Relaxed structures from a DFT study of gaseous TiMe2; name: dimethyltitanium

They can include metastable forms and fragments. An ion may have rearranged or come apart. Learned potentials proposed many of the starting structures.

The neutral form of TiMe2 (2 C, 6 H and 1 Ti atoms, triplet), relaxed in ωB97X-D3(BJ):
9
pbc="F F F"
Ti -0.101 0.961 -0.293
C 1.698 -0.044 -0.762
H 1.71 -1.077 -0.399
H 1.858 -0.073 -1.85
H 2.562 0.473 -0.321
C -1.7 0.061 0.757
H -1.918 0.611 1.684
H -1.491 -0.979 1.032
H -2.618 0.066 0.152

The cation of TiMe2 (2 C, 6 H and 1 Ti atoms, charge +1, doublet), relaxed in ωB97X-D3(BJ):
9
pbc="F F F"
Ti -0.118 1.024 -0.346
C 1.556 -0.04 -0.693
H 1.444 -1.051 -0.288
H 1.75 -0.104 -1.772
H 2.417 0.446 -0.213
C -1.56 0.064 0.682
H -1.736 0.57 1.642
H -1.255 -0.97 0.874
H -2.498 0.062 0.112

The anion of TiMe2 (2 C, 6 H and 1 Ti atoms, charge -1, doublet), relaxed in ωB97X-D3(BJ):
9
pbc="F F F"
Ti -0.088 0.888 -0.267
C 1.772 -0.074 -0.779
H 1.891 -1.121 -0.474
H 1.899 -0.025 -1.874
H 2.598 0.504 -0.332
C -1.769 0.045 0.788
H -1.964 0.662 1.682
H -1.679 -0.999 1.114
H -2.66 0.121 0.142
